Relaxed structures: amorphous La50Pb37Hf13 oxide

A learned potential made each cell by melting and quenching, and DFT then relaxed it at 0 K.

A cell of the glass, with its volume free (Hf6La20O57Pb15), relaxed in r2SCAN+rVV10:
98
Lattice="12.0423 0 0 0 12.0423 0 0 0 12.0423" pbc="T T T"
La 11.594 3.178 0.166
O 11.24 7.589 0.272
O 9.807 5.111 0.433
La 7.556 6.643 0.502
Pb 3.263 9.772 0.467
O 2.777 11.918 0.614
O 1.845 2.754 0.666
O 7.041 4.122 0.837
O 8.044 8.917 0.799
O 5.337 1.868 0.942
O 1.892 6.879 0.909
O 9.653 2.148 1.158
O 10.824 10.941 1.295
O 5.287 10.155 1.526
O 7.379 11.962 1.845
O 4.349 5.025 1.912
Hf 5.617 3.495 2.112
La 11.845 6.447 2.321
O 11.985 4.032 2.4
La 2.307 3.999 2.605
La 8.94 4.154 2.565
Pb 0.147 9.873 2.554
La 4.936 0.183 2.715
La 9.601 0.39 2.746
O 7.933 6.425 2.746
Pb 7.3 9.815 2.687
O 10.705 8.315 3.243
O 4.072 2.515 3.262
O 6.911 3.145 3.546
O 2.885 11.426 3.553
Pb 3.812 8.148 3.725
Pb 1.235 0.737 3.95
O 9.689 2.427 4.11
O 10.292 5.442 4.131
O 1.352 6.576 4.202
O 11.507 11.35 4.16
O 5.112 9.943 4.52
La 9.11 7.396 4.562
O 8.273 11.986 4.689
O 1.998 3.615 4.929
La 11.517 3.596 5.008
O 5.087 0.406 5.304
O 2.478 9.203 5.262
Pb 7.9 2.017 5.428
O 4.305 6.877 5.427
Pb 0.445 8.441 5.446
Hf 3.548 10.887 5.497
La 3.954 2.401 5.68
O 2.372 0.537 5.947
La 2.399 5.668 6.124
Pb 6.152 5.942 6.068
O 8.553 9.34 6.123
La 6.739 10.74 6.219
La 10.286 11.324 6.38
O 11.207 1.571 6.612
O 4.639 4.523 6.86
O 0.117 4.68 6.949
O 10.002 7.046 6.857
O 1.094 7.247 7.246
O 4.291 10.3 7.346
O 8.254 0.219 7.387
O 0.224 10.979 7.458
O 6.354 7.265 7.845
La 1.088 1.192 7.916
Hf 11.44 6.282 7.885
O 3.06 2.587 8.036
La 8.495 8.289 8.333
Pb 10.034 2.851 8.455
Pb 1.484 9.756 8.717
Pb 4.942 3.461 8.858
La 4.695 8.381 8.936
O 6.895 10.043 8.868
O 9.671 10.29 9.042
Pb 4.448 11.951 9.069
O 10.303 5.151 9.202
Hf 8.245 11.738 9.329
Pb 1.556 4.422 9.45
O 11.703 7.402 9.636
O 2 11.865 9.62
O 0.078 2.623 9.741
O 9.007 1.539 9.953
O 2.76 7.344 10.239
O 6.441 0.331 10.321
O 4.299 10.162 10.449
O 3.677 4.351 10.468
O 8.918 7.443 10.641
Hf 10.453 6.169 10.917
O 5.672 7.599 11.241
O 0.748 9.628 11.164
O 0.37 5.357 11.276
Hf 1.024 7.572 11.255
O 8.55 11.278 11.343
La 10.097 9.617 11.509
La 6.473 10.132 11.52
Pb 0.808 11.936 11.518
Pb 3.499 1.826 11.58
La 3.946 6.166 11.908
La 7.67 1.581 11.953

A cell of the glass, with its volume free (Hf5La22O59Pb16), relaxed in r2SCAN+rVV10:
102
Lattice="12.2172 0 0 0 12.2172 0 0 0 12.2172" pbc="T T T"
La 6.423 1.22 0.065
La 9.523 2.842 0.189
La 3.246 6.695 0.306
Pb 0.216 0.728 0.425
Pb 0.868 9.414 0.418
O 2.35 11.187 0.658
O 5.647 11.345 0.837
O 7.24 3.503 0.897
O 7.642 7.036 0.939
O 11.568 2.948 1.138
O 8.474 9.644 1.255
O 8.363 0.758 1.355
O 4.53 8.286 1.418
Pb 3.333 3.085 1.648
Hf 9.451 7.78 1.681
O 4.861 4.785 2.018
O 1.954 6.06 2.244
O 10.704 6.111 2.194
La 3.936 10.423 2.323
O 5.097 1.915 2.449
La 0.135 4.496 2.566
Hf 6.436 3.605 2.83
La 7.628 11.22 2.77
O 1.851 9.5 2.912
La 6.127 7.266 2.98
Pb 10.102 1.54 3.192
O 10.641 8.796 3.188
O 5.983 9.672 3.307
O 8.33 2.915 3.509
O 8.455 7.396 3.493
La 0.472 7.72 3.586
O 6.953 5.231 3.914
Pb 3.254 5.41 4.101
Pb 0.949 11.12 4.074
O 11.136 3.377 4.22
Hf 4.562 1.346 4.414
O 2.956 2.927 4.392
O 3.219 11.92 4.404
La 9.308 5.1 4.451
O 6.219 0.182 4.609
O 5.779 2.986 4.727
O 1.148 5.547 4.79
O 8.538 10.164 4.806
Hf 9.512 8.362 4.935
O 10.953 6.818 5.157
O 5.494 7.607 5.245
O 9.727 0.975 5.378
O 0.994 9.325 5.408
La 6.06 9.827 5.675
La 7.6 2 5.764
La 11.623 2.177 6.24
Pb 6.449 5.861 6.225
O 8.337 7.104 6.19
O 8.679 3.949 6.432
O 4.256 1.467 6.481
Pb 3.116 3.33 6.635
O 10.323 9.069 6.741
La 9.508 11.27 6.745
Pb 0.21 6.178 6.759
O 12.17 11.689 6.94
La 2.855 11.915 6.968
O 11.598 4.239 7.319
O 4.677 10.709 7.347
Pb 0.187 9.397 7.391
O 7.58 9.904 7.444
O 1.477 2.008 7.557
O 7.988 0.704 7.893
La 8.686 8.036 8.504
O 10.816 1.915 8.554
La 9.402 4.569 8.61
Pb 6.292 2.591 8.764
O 10.529 6.629 9.008
O 7.584 5.979 9.098
La 6.468 11.101 9.079
O 10.008 11.313 9.133
O 2.267 11.121 9.156
Pb 0.41 3.214 9.296
Pb 3.218 9.022 9.299
Pb 4.703 5.941 9.372
La 0.051 12.052 9.376
Hf 9.178 0.988 9.571
O 5.36 0.948 9.904
O 8.228 2.751 10.062
Pb 3.446 3.055 10.262
O 5.532 4.031 10.312
O 7.809 9.332 10.322
O 4.783 10.09 10.458
O 1.3 1.318 10.778
O 2.993 5.138 10.824
O 7.898 12.186 10.768
Pb 11.321 6.379 11.103
La 3.424 12.001 11.095
O 10.498 1.052 11.185
O 9.62 4.884 11.217
O 5.364 6.937 11.192
O 2.276 8.424 11.218
O 11.944 10.856 11.377
La 7.237 5.384 11.515
La 9.553 10.521 11.525
O 4.018 1.999 12.098
O 10.296 8.122 12.052
La 6.274 9.03 12.082

A cell of the glass, with its volume free (Hf6La20O57Pb15), relaxed in r2SCAN+rVV10:
98
Lattice="12.1006 0 0 0 12.1006 0 0 0 12.1006" pbc="T T T"
La 5.132 8.132 0.148
O 9.392 9.072 0.084
O 1.632 10.141 0.084
O 8.796 11.856 0.136
O 6.398 1.398 0.56
O 11.812 2.051 0.564
O 6.634 10.07 0.605
La 1.512 6.347 0.727
O 11.76 7.902 0.87
Pb 11.423 10.166 0.929
O 3.914 11.351 0.903
La 10.126 4.581 1.321
Pb 8.437 1.678 1.467
O 7.782 4.148 1.563
O 3.216 8.218 1.662
O 1.46 0.017 2.018
Hf 2.613 10.177 2.005
Pb 3.914 3.411 2.142
La 8.164 8.759 2.087
O 11.963 5.544 2.307
O 6.088 7.472 2.281
La 5.778 11.766 2.264
Hf 0.19 1.563 2.466
O 9.267 6.594 2.535
O 2.375 5.401 2.867
O 0.915 9.48 2.945
O 1.756 2.699 3.048
O 11.268 3.209 3.221
O 7.494 1.05 3.274
La 7.071 5.603 3.281
La 11.328 7.557 3.287
O 7.254 10.285 3.439
O 4.611 1.593 3.466
O 10.157 9.637 3.496
O 4.949 4.823 3.572
Pb 3.911 6.944 3.555
O 3.881 10.658 3.568
Hf 0.753 4.449 3.751
O 11.413 0.424 3.94
Pb 2.885 0.608 4.306
La 8.96 11.656 4.407
Pb 12.064 10.523 4.766
Pb 9.336 3.876 4.93
O 0.02 5.973 4.953
La 5.858 9.587 5.237
La 6.389 1.868 5.283
O 6.898 7.246 5.266
O 8.996 1.826 5.597
O 0.937 3.497 5.742
O 7.145 4.121 5.738
O 6.885 11.72 5.739
Pb 3.2 3.914 5.946
O 4.241 2.057 6.406
La 11.243 1.52 6.527
Pb 8.727 7.821 6.507
O 10.094 11.275 6.486
O 10.394 3.975 6.898
O 4.369 9.525 6.857
Pb 0.085 5.208 7.02
La 6.007 5.736 6.963
O 7.35 9.339 7.254
Pb 2.921 11.478 7.321
O 0.628 0.176 7.432
O 6.736 1.731 7.816
La 8.085 11.73 7.845
O 8.091 6.168 7.861
O 3.574 4.015 8.123
La 8.433 3.374 8.314
O 9.814 1.404 8.484
Hf 4.904 2.371 8.461
La 11.655 10.63 8.665
La 5.473 9.235 8.804
O 1.976 10.116 8.796
O 4.142 0.49 8.859
O 6.197 4.116 8.916
O 5.355 6.873 8.916
O 9.45 10.832 9.697
O 6.721 11.171 9.83
La 3.864 5.272 10.088
Pb 7.395 6.383 10.083
O 0.111 8.712 10.113
O 4.754 2.501 10.496
Hf 2.111 9.132 10.503
O 7.072 8.486 10.575
O 12.02 11.873 10.623
O 8.684 3.07 10.669
O 4.091 9.728 10.677
La 10.085 1.029 10.779
Pb 0.501 3.525 10.821
O 2.743 7.268 10.908
La 4.989 0.064 11.02
Pb 10.633 7.473 11.001
Hf 8.074 10.279 11.151
La 6.574 3.543 11.584
Pb 1.703 0.373 11.734
O 2.239 4.435 11.668
O 11.554 5.222 11.673
O 5.456 5.733 11.689

A cell of the glass, with its volume free (Hf5La22O59Pb16), relaxed in r2SCAN+rVV10:
102
Lattice="12.3144 0 0 0 12.3144 0 0 0 12.3144" pbc="T T T"
O 7.173 12.19 0.444
Pb 6.375 6.854 0.796
O 10.379 1.766 0.875
O 2.844 2.834 1.132
La 2.933 8.592 1.129
O 7.22 3.703 1.176
O 5.376 8.743 1.215
Pb 12.181 11.186 1.19
O 8.585 6.885 1.308
La 1.311 5.433 1.475
O 1.982 10.733 1.65
O 3.462 6.091 1.703
La 4.834 3.979 1.821
O 0.504 7.65 1.797
O 0.584 0.884 1.955
La 7.861 1.62 1.995
La 10.378 8.131 1.961
La 6.607 10.487 2.026
La 3.185 0.503 2.109
O 0.107 3.563 2.476
O 5.504 1.84 2.775
Hf 11.124 2.019 2.809
La 8.461 5.13 2.904
O 6.196 5.937 2.876
O 8.592 9.465 2.955
O 4.74 11.198 3.034
O 10.703 0.06 3.256
O 2.985 8.429 3.34
O 9.371 2.856 3.369
O 10.545 6.456 3.406
O 7.951 12.042 3.548
O 11.269 9.683 3.707
O 1.562 5.688 3.859
La 4.071 6.379 4.1
Hf 9.673 10.89 4.114
O 3.821 3.925 4.16
La 0.761 8.02 4.156
La 1.505 3.409 4.353
O 2.754 1.065 4.537
O 11.91 2.033 4.774
Pb 4.806 2.079 4.847
Pb 7.812 8.048 4.81
La 3.837 9.958 4.782
La 0.441 12.007 4.933
O 5.641 8.481 5.219
Pb 10.905 5.274 5.309
O 8.696 5.405 5.284
Pb 6.743 11.74 5.44
O 1.628 10.103 5.585
O 8.423 10.089 5.664
O 3.075 7.662 5.892
O 10.569 11.678 5.892
O 11.812 7.36 6.075
O 5.419 5.892 6.276
La 10.079 1.736 6.433
O 8.053 0.728 6.543
O 0.849 0.423 7.096
Hf 4.848 7.705 7.085
La 7.703 5.47 7.395
O 4.167 9.71 7.368
O 8.732 3.313 7.637
Pb 4.109 4.551 7.576
La 1.771 8.7 7.616
Pb 9.423 10.527 7.639
O 5.327 0.268 7.708
La 3.07 12.192 7.673
Hf 10.979 7.542 7.814
O 10.45 5.594 7.88
O 9.037 8.072 7.904
O 11.51 9.54 8.147
O 3.493 6.776 8.346
La 6.958 1.832 8.391
O 6.351 7.524 8.404
Pb 6.106 10.558 8.494
O 6.003 4.089 8.57
O 10.668 1.467 8.806
Pb 0.907 4.886 8.769
O 0.388 7.123 8.939
O 1.853 10.572 8.892
La 12.229 11.939 9.011
La 10.122 3.873 9.498
O 2.536 0.774 9.72
O 7.42 12.258 9.842
O 2.737 4.539 9.9
O 8.313 5.599 9.861
Pb 7.937 7.8 9.891
O 4.965 10.91 10.315
O 5.652 1.978 10.576
O 8.527 2.547 10.608
O 12.005 4.965 10.678
Pb 3.788 6.357 10.66
Pb 9.377 0.554 10.881
Pb 2.664 11.188 11.015
La 3.395 2.569 11.131
La 6.878 4.103 11.099
Pb 12.106 7.16 11.108
Hf 5.891 0.125 11.241
O 0.273 12.194 11.42
O 1.857 7.033 11.707
O 4.755 4.373 11.823
O 4.134 0.401 12.27
Pb 0.165 2.007 12.307

A cell of the glass, with its volume free (Hf6La20O57Pb15), relaxed in r2SCAN+rVV10:
98
Lattice="12.1829 0 0 0 12.1829 0 0 0 12.1829" pbc="T T T"
O 0.309 2.836 0.137
O 10.117 8.553 0.169
O 0.624 6.138 0.427
O 3.577 8.663 0.533
O 2.89 3.841 0.717
O 5.88 3.377 0.754
O 5.869 10.377 0.765
La 10.897 10.728 0.805
O 9.73 5.735 0.887
Hf 5.541 8.238 0.96
O 5.182 6.235 1.061
O 7.64 7.759 1.32
La 3.519 11.15 1.283
O 8.688 11.613 1.3
O 0.946 11.946 1.517
La 11.448 4.566 1.585
O 3.761 1.281 1.676
La 7.551 5.251 1.762
La 1.57 7.886 1.866
La 1.501 2.086 2.052
Pb 6.22 1.695 2.151
La 10.103 7.645 2.451
La 4.106 4.782 2.6
O 11.905 9.311 2.636
O 8.016 3.101 2.752
O 5.515 8.665 2.94
O 2.386 9.945 2.981
La 7.059 10.6 2.953
O 11.496 2.642 3.061
La 9.469 1.352 3.286
O 12.079 6.193 3.326
O 2.698 6.476 3.417
Hf 0.73 11.056 3.391
O 10.958 11.706 3.358
O 4.846 11.513 3.617
O 5.229 2.89 3.694
O 6.122 5.518 3.727
O 8.746 9.059 3.714
O 2.099 3.761 3.824
O 8.971 6.054 3.771
O 1.672 0.504 4.22
Hf 1.337 5.48 4.546
La 7.029 7.54 4.536
O 8.258 11.951 4.526
La 3.971 1.236 4.715
Pb 4.134 9.62 4.723
La 7.035 3.787 5.032
La 10.124 10.244 5.15
Pb 11.971 2.36 5.263
O 9.206 2.679 5.476
O 6.442 9.748 5.457
O 0.382 10.711 5.537
O 12.026 4.457 5.637
La 10.112 5.813 5.814
O 10.901 8.013 5.906
O 5.861 1.573 6.162
O 7.781 6.195 6.22
O 1.783 6.351 6.327
O 3.421 11.501 6.301
O 2.029 1.881 6.448
La 7.093 11.704 6.47
Hf 1.605 12.069 6.483
Pb 0.579 8.563 6.953
O 5.985 4.169 7.167
O 9.232 11.003 7.168
Pb 9.594 2.266 7.628
Pb 3.267 6.545 7.897
Pb 2.635 3.264 7.954
O 9.141 4.495 7.959
Hf 5.952 2.425 8.086
Pb 7.224 5.747 8.247
O 7.632 1.357 8.256
O 1.495 11.916 8.473
O 4.143 1.716 8.579
O 11.618 8.944 8.855
Pb 3.706 11.738 9.072
La 9.983 10.409 9.235
O 1.526 2.654 9.666
O 2.127 6.863 9.789
O 6.165 3.377 9.869
O 11.896 5.322 9.879
Pb 9.887 4.72 10.147
O 9.4 6.928 10.086
La 0.78 0.788 10.744
La 11.74 7.506 10.745
Pb 2.648 8.992 10.668
O 8.284 9.7 10.736
O 11.006 11.73 10.857
La 1.576 4.635 11.038
Pb 5.337 5.74 11.038
O 6.232 7.873 11.196
O 2.894 12.032 11.216
Pb 7.595 3.031 11.382
O 7.455 5.39 11.51
Hf 8.303 7.795 11.524
Pb 7.328 11.484 11.677
Pb 4.117 2.319 11.795
O 0.876 9.113 11.936
